Relaxed structures: Pm-3m PaIr3(110) on Cc Cu2GeSe3(010)

2 cells of PaIr3(110) on 1 of Cu2GeSe3(010), with [1-1-1] along [100]; the film is strained by −2.9% and −3.7% in the plane and +3.9% along its normal. The learned potential PET-MAD placed the film on the substrate, for up to three pairs of terminations. DFT then relaxed up to 6 Å on each side of the interface, with the rest of the substrate held and the rest of the film rigid, and the same atoms of each slab alone.

The interface (16 Cu, 8 Ge, 30 Ir, 10 Pa and 24 Se atoms), relaxed in r2SCAN+rVV10:
88
Lattice="6.7544 0 0 2.2289 6.4211 0 0 0 50.4" pbc="T T F"
Se 4.342 0.842 6.676
Se 2.066 3.983 6.771
Ge 4.053 3.005 7.441
Cu 8.474 6.187 7.569
Cu 3.401 0.118 8.771
Cu 7.79 3.293 8.847
Se 1.08 0.874 8.916
Se 5.524 4.112 8.879
Ge 6.646 0.155 10.816
Cu 4.47 3.204 10.842
Se 2.186 4.075 10.841
Se 4.372 0.816 10.856
Se 1.094 0.86 12.845
Se 5.472 4.036 12.844
Cu 3.364 0 12.854
Ge 7.739 3.352 12.87
Cu 6.667 0.034 14.76
Se 4.432 0.865 14.8
Cu 4.404 3.244 14.827
Se 2.169 4.075 14.787
Ge 3.247 0.141 16.717
Se 0.981 0.826 16.743
Cu 7.855 3.211 16.734
Se 5.585 4.07 16.742
Cu 6.741 0 18.745
Se 4.471 0.86 18.737
Se 2.095 4.036 18.736
Ge 4.362 3.352 18.762
Cu 3.29 0.034 20.651
Se 1.054 0.865 20.691
Cu 7.782 3.244 20.719
Se 5.546 4.075 20.679
Ge 6.624 0.141 22.609
Se 4.358 0.826 22.635
Cu 4.478 3.211 22.625
Se 2.208 4.07 22.633
Se 1.108 0.845 24.619
Se 5.476 4.081 24.575
Cu 3.372 0.025 24.653
Ge 7.733 3.353 24.677
Cu 4.304 3.114 26.349
Cu 8.711 6.39 26.328
Se 4.339 0.812 26.687
Se 2.109 4.024 26.662
Se 1.002 0.688 28.368
Se 5.344 4.108 28.375
Cu 7.562 3.114 28.557
Ge 4.308 0.784 29.204
Ir 6.527 0.018 30.307
Ir 2.152 1.639 30.299
Ir 4.319 3.148 30.308
Ir 6.624 4.881 30.3
Pa 6.562 2.398 31.698
Pa 4.299 5.608 31.676
Ir 2.069 4.015 31.756
Ir 4.306 0.785 31.882
Ir 2.062 1.592 33.227
Ir 4.318 3.207 33.243
Ir 6.551 4.809 33.229
Ir 8.809 6.419 33.243
Pa 4.32 0.795 34.725
Ir 6.569 2.403 34.708
Pa 2.059 4.007 34.677
Ir 4.303 5.611 34.698
Ir 2.066 1.6 36.177
Ir 4.315 3.205 36.18
Ir 6.558 4.811 36.177
Ir 8.806 6.415 36.18
Ir 4.322 0.795 37.663
Pa 6.568 2.402 37.665
Ir 2.06 4.006 37.663
Pa 4.305 5.612 37.665
Ir 2.069 1.599 39.16
Ir 4.313 3.204 39.153
Ir 6.561 4.81 39.16
Ir 8.805 6.414 39.153
Pa 4.321 0.793 40.674
Ir 6.567 2.397 40.694
Pa 2.058 4.004 40.674
Ir 4.305 5.608 40.694
Ir 6.606 0.009 42.271
Ir 2.038 1.577 42.262
Ir 4.343 3.22 42.271
Ir 6.53 4.787 42.262
Ir 4.317 0.792 43.553
Ir 2.054 4.003 43.553
Pa 6.564 2.394 43.656
Pa 4.301 5.605 43.656

The strained slab of Pm-3m PaIr3(110) alone (30 Ir and 10 Pa atoms), relaxed in r2SCAN+rVV10:
40
Lattice="6.7544 0 0 2.2289 6.4211 0 0 0 26.88" pbc="T T F"
Ir 2.082 1.617 6.889
Ir 4.267 3.18 6.889
Ir 6.574 4.828 6.889
Ir 8.759 6.39 6.889
Pa 6.552 2.399 8.026
Pa 4.289 5.609 8.026
Ir 4.306 0.794 8.284
Ir 2.043 4.004 8.284
Ir 6.576 0.002 9.667
Ir 2.036 1.585 9.667
Ir 4.313 3.213 9.667
Ir 6.528 4.796 9.667
Pa 4.306 0.794 11.117
Ir 6.552 2.399 11.102
Pa 2.044 4.004 11.117
Ir 4.289 5.61 11.102
Ir 2.051 1.597 12.577
Ir 4.299 3.202 12.58
Ir 6.542 4.808 12.577
Ir 8.791 6.412 12.58
Ir 4.307 0.792 14.063
Pa 6.552 2.399 14.065
Ir 2.044 4.003 14.063
Pa 4.289 5.609 14.065
Ir 2.054 1.596 15.56
Ir 4.298 3.201 15.553
Ir 6.546 4.807 15.56
Ir 8.79 6.411 15.553
Pa 4.306 0.791 17.073
Ir 6.552 2.394 17.094
Pa 2.043 4.001 17.073
Ir 4.289 5.605 17.094
Ir 6.59 0.006 18.671
Ir 2.023 1.574 18.662
Ir 4.327 3.217 18.671
Ir 6.514 4.785 18.662
Ir 4.301 0.789 19.953
Ir 2.038 4 19.953
Pa 6.548 2.392 20.055
Pa 4.285 5.602 20.055

The interface (16 Cu, 8 Ge, 30 Ir, 10 Pa and 24 Se atoms), relaxed in r2SCAN+rVV10:
88
Lattice="6.7544 0 0 2.2289 6.4211 0 0 0 51.2" pbc="T T F"
Se 4.342 0.842 6.821
Se 2.066 3.983 6.915
Ge 4.053 3.005 7.585
Cu 8.474 6.187 7.713
Cu 3.401 0.118 8.915
Cu 7.79 3.293 8.992
Se 5.524 4.112 9.023
Se 1.08 0.874 9.06
Ge 6.646 0.155 10.96
Se 4.372 0.816 11
Cu 4.47 3.204 10.986
Se 2.186 4.075 10.985
Cu 3.364 0 12.998
Se 1.094 0.86 12.989
Ge 7.739 3.352 13.014
Se 5.472 4.036 12.988
Cu 6.667 0.034 14.904
Se 4.432 0.865 14.944
Se 2.169 4.075 14.931
Cu 4.404 3.244 14.971
Ge 3.247 0.141 16.861
Se 0.981 0.826 16.887
Cu 7.855 3.211 16.878
Se 5.585 4.07 16.886
Cu 6.741 0 18.889
Se 4.471 0.86 18.881
Ge 4.362 3.352 18.906
Se 2.095 4.036 18.88
Cu 3.29 0.034 20.796
Se 1.054 0.865 20.835
Se 5.546 4.075 20.823
Cu 7.782 3.244 20.863
Ge 6.624 0.141 22.753
Se 4.358 0.826 22.779
Cu 4.478 3.211 22.769
Se 2.208 4.07 22.777
Cu 5.5 6.323 24.658
Se 1.087 0.847 24.777
Ge 7.759 3.349 24.84
Se 5.475 3.98 24.785
Se 4.406 0.821 26.508
Cu 6.64 0.06 26.73
Cu 4.453 3.166 26.827
Se 2.235 4.088 26.781
Se 1.035 0.84 28.695
Se 5.573 4.067 28.73
Ge 4.168 0.664 28.876
Cu 1.335 3.453 28.889
Ir 3.835 2.83 30.008
Ir 8.313 6.022 30.019
Pa 4.219 5.517 31.017
Pa 6.437 2.265 31.107
Ir 1.886 3.853 31.395
Ir 4.123 0.626 31.473
Ir 1.814 1.382 32.748
Ir 6.304 4.599 32.749
Ir 4.075 3.027 32.758
Ir 8.59 6.202 32.766
Ir 6.326 2.198 34.196
Ir 4.066 5.409 34.204
Pa 4.077 0.59 34.269
Pa 1.809 3.795 34.259
Ir 1.824 1.395 35.716
Ir 4.072 2.999 35.719
Ir 6.315 4.605 35.716
Ir 8.564 6.21 35.719
Ir 4.08 0.59 37.203
Pa 6.325 2.196 37.205
Ir 1.817 3.8 37.203
Pa 4.062 5.407 37.205
Ir 1.826 1.394 38.693
Ir 4.07 3 38.69
Ir 6.318 4.604 38.693
Ir 8.561 6.21 38.69
Pa 4.071 0.584 40.188
Ir 6.324 2.195 40.234
Pa 1.808 3.794 40.188
Ir 4.062 5.405 40.234
Ir 1.8 1.374 41.715
Ir 4.114 3.026 41.679
Ir 6.292 4.585 41.715
Ir 8.605 6.237 41.679
Ir 4.098 0.598 43.037
Ir 1.835 3.809 43.037
Pa 6.45 2.279 43.415
Pa 4.187 5.49 43.415
Ir 4.018 2.941 44.323
Ir 8.51 6.151 44.323

The strained slab of Pm-3m PaIr3(110) alone (30 Ir and 10 Pa atoms), relaxed in r2SCAN+rVV10:
40
Lattice="6.7544 0 0 2.2289 6.4211 0 0 0 28" pbc="T T F"
Ir 3.967 2.91 6.946
Ir 8.458 6.122 6.946
Pa 6.407 2.249 7.876
Pa 4.144 5.46 7.877
Ir 4.064 0.576 8.224
Ir 1.802 3.787 8.223
Ir 1.767 1.351 9.536
Ir 6.259 4.562 9.536
Ir 4.051 2.981 9.608
Ir 8.543 6.192 9.608
Ir 6.288 2.167 11.004
Ir 4.025 5.378 11.004
Pa 4.03 0.554 11.053
Pa 1.768 3.764 11.053
Ir 1.785 1.364 12.513
Ir 4.034 2.969 12.516
Ir 6.277 4.574 12.513
Ir 8.525 6.179 12.516
Ir 4.041 0.559 13.999
Pa 6.287 2.166 14.001
Ir 1.779 3.77 13.999
Pa 4.024 5.376 14.001
Ir 1.788 1.363 15.489
Ir 4.031 2.969 15.486
Ir 6.279 4.574 15.489
Ir 8.523 6.18 15.486
Pa 4.032 0.553 16.984
Ir 6.286 2.164 17.03
Pa 1.77 3.764 16.984
Ir 4.023 5.375 17.03
Ir 1.761 1.344 18.512
Ir 4.075 2.996 18.476
Ir 6.253 4.555 18.512
Ir 8.567 6.206 18.476
Ir 4.059 0.568 19.833
Ir 1.796 3.778 19.833
Pa 6.411 2.249 20.212
Pa 4.149 5.459 20.212
Ir 3.98 2.91 21.119
Ir 8.472 6.121 21.119

The interface (16 Cu, 8 Ge, 30 Ir, 10 Pa and 24 Se atoms), relaxed in r2SCAN+rVV10:
88
Lattice="6.7544 0 0 2.2289 6.4211 0 0 0 51.2" pbc="T T F"
Se 4.342 0.842 6.888
Se 2.066 3.983 6.983
Ge 4.053 3.005 7.653
Cu 8.474 6.187 7.78
Cu 3.401 0.118 8.982
Se 1.08 0.874 9.127
Cu 7.79 3.293 9.059
Se 5.524 4.112 9.091
Ge 6.646 0.155 11.028
Se 4.372 0.816 11.067
Cu 4.47 3.204 11.053
Se 2.186 4.075 11.052
Cu 3.364 0 13.065
Se 1.094 0.86 13.057
Ge 7.739 3.352 13.081
Se 5.472 4.036 13.055
Cu 6.667 0.034 14.971
Se 4.432 0.865 15.011
Cu 4.404 3.244 15.039
Se 2.169 4.075 14.999
Ge 3.247 0.141 16.928
Cu 7.855 3.211 16.945
Se 0.981 0.826 16.954
Se 5.585 4.07 16.953
Se 4.471 0.86 18.948
Se 2.095 4.036 18.947
Cu 6.741 0 18.956
Ge 4.362 3.352 18.973
Cu 3.29 0.034 20.863
Se 1.054 0.865 20.903
Cu 7.782 3.244 20.93
Se 5.546 4.075 20.89
Ge 6.624 0.141 22.82
Se 4.358 0.826 22.846
Cu 4.478 3.211 22.837
Se 2.208 4.07 22.845
Se 1.087 0.861 24.842
Se 5.485 4.031 24.816
Cu 5.545 6.395 24.804
Ge 7.754 3.363 24.892
Se 4.405 0.862 26.714
Cu 6.634 0.062 26.758
Cu 4.438 3.226 26.786
Se 2.221 4.102 26.809
Se 1.007 0.834 28.707
Cu 7.803 3.284 28.703
Se 5.487 4.055 28.736
Ge 3.65 0.296 28.89
Pa 6.249 2.19 30.969
Pa 3.968 5.39 30.989
Ir 4.026 0.617 31.208
Ir 1.755 3.803 31.243
Ir 1.746 1.383 32.522
Ir 4.009 3.011 32.539
Ir 6.233 4.605 32.52
Ir 8.506 6.213 32.528
Ir 6.253 2.197 34.027
Ir 3.993 5.411 34.03
Pa 4.012 0.593 34.064
Pa 1.742 3.802 34.057
Ir 1.748 1.393 35.549
Ir 4.004 3.006 35.55
Ir 6.241 4.601 35.55
Ir 8.499 6.212 35.551
Ir 4.01 0.593 37.002
Pa 6.255 2.199 37.004
Ir 1.747 3.803 37.002
Pa 3.992 5.41 37.004
Ir 1.757 1.397 38.492
Ir 4 3.003 38.489
Ir 6.248 4.607 38.492
Ir 8.491 6.213 38.489
Pa 4.008 0.59 39.991
Ir 6.255 2.198 39.991
Pa 1.745 3.801 39.991
Ir 3.992 5.408 39.991
Ir 1.743 1.385 41.452
Ir 4.013 3.007 41.457
Ir 6.235 4.596 41.452
Ir 8.505 6.218 41.457
Ir 4.008 0.589 42.86
Ir 1.745 3.8 42.86
Pa 6.251 2.192 43.102
Pa 3.989 5.402 43.102
Ir 1.808 1.426 44.244
Ir 3.943 2.954 44.245
Ir 6.299 4.636 44.244
Ir 8.435 6.164 44.245

The strained slab of Pm-3m PaIr3(110) alone (30 Ir and 10 Pa atoms), relaxed in r2SCAN+rVV10:
40
Lattice="6.7544 0 0 2.2289 6.4211 0 0 0 26.88" pbc="T T F"
Pa 6.258 2.209 6.908
Pa 3.995 5.42 6.908
Ir 4.012 0.604 7.083
Ir 1.75 3.815 7.083
Ir 1.736 1.394 8.268
Ir 4.025 3.025 8.268
Ir 6.228 4.604 8.267
Ir 8.517 6.236 8.267
Ir 6.258 2.209 9.83
Ir 3.995 5.42 9.83
Pa 4.012 0.604 9.873
Pa 1.749 3.815 9.873
Ir 1.751 1.403 11.357
Ir 4.011 3.017 11.357
Ir 6.243 4.614 11.357
Ir 8.503 6.227 11.357
Ir 4.013 0.604 12.815
Pa 6.258 2.211 12.817
Ir 1.75 3.814 12.815
Pa 3.995 5.421 12.817
Ir 1.759 1.408 14.305
Ir 4.002 3.014 14.302
Ir 6.251 4.619 14.305
Ir 8.494 6.224 14.302
Pa 4.011 0.601 15.803
Ir 6.258 2.209 15.804
Pa 1.748 3.812 15.803
Ir 3.995 5.419 15.804
Ir 1.746 1.396 17.265
Ir 4.016 3.018 17.27
Ir 6.237 4.607 17.265
Ir 8.508 6.229 17.27
Ir 4.011 0.601 18.673
Ir 1.748 3.811 18.673
Pa 6.254 2.203 18.914
Pa 3.991 5.413 18.914
Ir 1.81 1.437 20.057
Ir 3.946 2.965 20.058
Ir 6.302 4.648 20.057
Ir 8.438 6.176 20.058
